Relaxed point defects in SnS2 (Fd-3m)

Each is one defect in a periodic cell, named by the atoms that it adds and removes. Nearby atoms may have rearranged, and its site needn't be the most stable one. Unless it was free, the lattice is the bulk crystal's, which may come from another functional.

P in place of one S atom (PS31Sn16, charge -1), loosely relaxed in r2SCAN+rVV10:
48
Lattice="0 10.3667 0 -10.3667 0 0 0 0 10.3667" pbc="T T T"
Sn -5.169 0.001 0.006
S -2.593 0.028 0.016
Sn -10.362 5.197 0.009
S -10.337 7.772 0.011
Sn -2.603 0.006 2.592
P -7.786 2.579 2.579
Sn -5.242 2.598 2.597
S -2.649 2.571 2.56
Sn -7.77 5.122 2.597
S -5.158 5.209 2.613
S -0.031 5.216 2.566
S -7.791 7.716 2.561
Sn -10.354 7.76 2.588
S -2.554 7.806 2.618
S -5.148 10.335 2.561
S -0.022 10.342 2.619
Sn -7.757 2.605 5.121
Sn -10.354 0.012 5.195
S -5.159 2.618 5.205
S -0.009 2.572 5.223
S -7.748 5.204 5.202
Sn -5.2 5.166 5.159
S -2.611 5.222 5.214
S -5.143 7.755 5.216
Sn -2.584 7.782 5.188
S -0.02 7.801 5.163
S -2.564 10.345 5.168
S -7.794 10.354 5.227
S -7.791 2.571 7.713
S -5.154 5.21 7.748
S -10.341 0.022 7.771
Sn -7.764 0.005 7.769
Sn -10.357 2.599 7.765
S -2.557 2.609 7.801
Sn -2.589 5.184 7.776
S -0.018 5.178 7.8
S -7.758 7.805 7.803
Sn -5.183 7.775 7.777
S -2.606 7.761 7.756
S -5.185 10.346 7.796
S -5.128 2.561 10.339
S -0.022 2.621 10.34
S -7.802 5.238 10.338
S -2.57 5.172 10.342
S -5.193 7.792 10.343
S -7.745 10.344 10.344
Sn -2.591 2.6 10.363
Sn -7.765 7.774 10.365

P in place of one S atom (PS31Sn16, charge +1), loosely relaxed in r2SCAN+rVV10:
48
Lattice="0 10.3667 0 -10.3667 0 0 0 0 10.3667" pbc="T T T"
S -5.254 2.458 0.022
S -7.914 5.121 0.026
S 0 7.784 0.062
S -2.579 10.358 0.057
S -5.336 5.025 2.534
S -7.852 7.639 2.544
S -9.386 0.98 2.581
Sn -5.319 2.455 2.615
S -2.724 2.522 2.553
Sn -7.906 5.044 2.62
S -0.154 5.085 2.569
Sn -0.015 7.517 2.558
S -2.519 7.854 2.596
S -5.285 10.206 2.572
Sn -2.854 10.358 2.553
P -7.96 2.406 2.904
S -2.382 0.076 5.003
S -10.29 7.985 5.008
Sn -10.144 0.223 5.114
Sn -5.15 5.217 5.098
S -2.569 5.272 5.137
S -5.093 7.797 5.142
S -5.132 2.647 5.211
S -7.719 5.236 5.214
Sn -2.524 7.841 5.209
S -7.629 0.039 5.348
S -10.328 2.738 5.346
Sn -7.68 2.687 5.441
S -5.171 5.197 7.684
Sn -2.619 5.184 7.719
Sn -5.188 7.749 7.724
S -2.593 7.779 7.742
S -0.001 10.365 7.67
S -2.621 2.604 7.79
Sn -0.042 2.573 7.823
S -0.06 5.192 7.802
S -7.768 7.744 7.78
Sn -7.793 10.321 7.825
S -5.174 10.308 7.805
S -7.801 2.563 7.921
Sn -2.709 2.59 10.337
S -0.13 2.602 10.344
S -2.656 5.154 10.309
Sn -0.103 5.17 10.322
Sn -7.766 7.666 10.327
S -5.201 7.716 10.315
S -7.762 10.244 10.344
Sn -5.195 10.269 10.325

P in place of one S atom (PS31Sn16, charge +3), loosely relaxed in r2SCAN+rVV10:
48
Lattice="0 10.3667 0 -10.3667 0 0 0 0 10.3667" pbc="T T T"
Sn -2.579 2.55 0.016
S -0.005 2.595 0.032
Sn -5.202 10.319 0.024
S -2.626 10.358 0.01
S -0.039 7.701 0.063
S -5.214 2.552 0.195
Sn -7.096 5.487 1.948
S -7.677 7.786 2.459
S -2.411 2.462 2.612
S -4.83 5.09 2.592
S -0.108 5.111 2.634
S -2.486 7.683 2.622
Sn -10.266 7.755 2.646
Sn -2.508 10.223 2.561
S -10.307 10.292 2.627
S -5.136 10.324 2.615
Sn -4.837 2.449 2.663
P -8.71 4.08 3.153
S -8.017 4.977 5.003
S -5.306 2.646 5.114
S -5.168 7.729 5.146
S -2.566 10.279 5.132
S -7.77 0.097 5.175
S -2.581 5.142 5.221
Sn -5.097 5.22 5.173
S -10.323 7.744 5.19
Sn -2.545 7.723 5.195
Sn -0.005 10.311 5.213
S -10.347 2.513 5.299
Sn -7.816 2.542 5.567
S -5.259 5.181 7.694
S -7.788 7.828 7.666
Sn -5.195 7.778 7.736
S -2.649 2.565 7.837
Sn -2.643 5.138 7.786
S -0.064 5.098 7.778
S -2.634 7.705 7.755
S -10.343 10.333 7.785
Sn -7.771 10.356 7.787
S -5.21 10.356 7.813
Sn -0.083 2.517 7.853
S -7.799 2.556 7.972
S -7.787 5.288 10.026
Sn -7.892 7.888 10.183
Sn -0.035 5.151 10.298
S -5.307 7.757 10.303
S -7.785 0.011 10.354
S -2.6 5.109 10.362

P in place of one S atom (PS31Sn16, atomic moments summing to 0.6 μB), loosely relaxed in r2SCAN+rVV10:
48
Lattice="0 10.3667 0 -10.3667 0 0 0 0 10.3667" pbc="T T T"
S -7.722 0.004 0.001
S -2.568 0.031 0.023
S -10.359 2.642 0.003
Sn -2.566 2.6 0.002
S -10.336 7.798 0.022
Sn -7.766 7.797 0.004
Sn -5.152 2.56 2.543
Sn -7.805 5.214 2.543
S -0.028 5.236 2.546
S -5.128 10.336 2.546
S -10.365 -0.001 2.643
Sn -2.577 0.007 2.598
P -7.717 2.648 2.644
S -2.599 2.582 2.57
S -5.201 5.163 2.594
Sn -10.357 7.787 2.597
S -7.782 7.767 2.573
S -2.552 7.812 2.607
Sn -7.811 2.553 5.23
S -5.219 2.598 5.153
S -0.017 2.559 5.242
S -7.766 5.146 5.152
Sn -5.198 5.167 5.152
S -2.617 5.199 5.191
S -5.166 7.747 5.19
Sn -2.599 7.766 5.176
S -0.03 7.786 5.17
S -7.805 10.347 5.241
S -2.578 10.335 5.171
Sn -0.011 10.353 5.222
S -5.176 5.187 7.734
S -2.617 7.746 7.742
S -10.342 0.023 7.796
Sn -7.768 0.008 7.791
Sn -10.357 2.597 7.792
S -7.782 2.584 7.774
S -2.553 2.597 7.806
Sn -2.605 5.174 7.76
S -0.029 5.172 7.779
S -7.766 7.813 7.809
Sn -5.189 7.759 7.758
S -5.194 10.334 7.78
S -5.11 2.555 10.331
S -2.586 5.169 10.331
Sn -0.017 5.226 10.348
S -7.809 5.252 10.33
S -5.197 7.78 10.33
Sn -5.138 10.348 10.348

P in place of one S atom (PS31Sn16, charge +2, atomic moments summing to 0.6 μB), loosely relaxed in r2SCAN+rVV10:
48
Lattice="0 10.3667 0 -10.3667 0 0 0 0 10.3667" pbc="T T T"
Sn -2.59 2.56 0.018
S -0.013 2.598 0.018
Sn -5.191 10.34 0.039
S -2.606 10.361 0.017
S -0.022 7.73 0.062
S -5.208 2.566 0.183
Sn -7.146 5.419 1.957
S -4.866 5.099 2.548
S -7.698 7.739 2.458
S -2.433 2.471 2.612
S -0.174 5.113 2.597
S -2.503 7.7 2.61
Sn -10.286 7.754 2.646
Sn -2.505 10.238 2.566
S -10.299 10.295 2.623
S -5.123 10.322 2.631
Sn -4.877 2.469 2.695
P -8.813 4.047 3.146
S -8.042 4.963 4.959
S -2.534 10.297 5.136
S -7.751 0.061 5.183
S -5.237 2.563 5.192
Sn -5.148 5.21 5.192
S -2.604 5.151 5.222
S -10.331 7.741 5.193
Sn -2.556 7.729 5.19
S -5.142 7.785 5.162
Sn -10.344 10.314 5.211
S -10.312 2.513 5.288
Sn -7.752 2.528 5.543
S -2.607 7.717 7.749
S -7.779 7.828 7.677
Sn -5.173 7.775 7.737
Sn -0.069 2.519 7.838
S -2.634 2.561 7.836
Sn -2.644 5.142 7.778
S -0.065 5.106 7.755
S -5.216 5.185 7.766
S -10.344 10.328 7.784
Sn -7.774 10.353 7.791
S -5.217 10.357 7.824
S -7.791 2.556 7.96
S -7.796 5.288 10.012
Sn -7.865 7.881 10.195
S -2.597 5.127 10.347
Sn -0.041 5.171 10.273
S -5.284 7.774 10.309
S -7.787 0.01 10.356
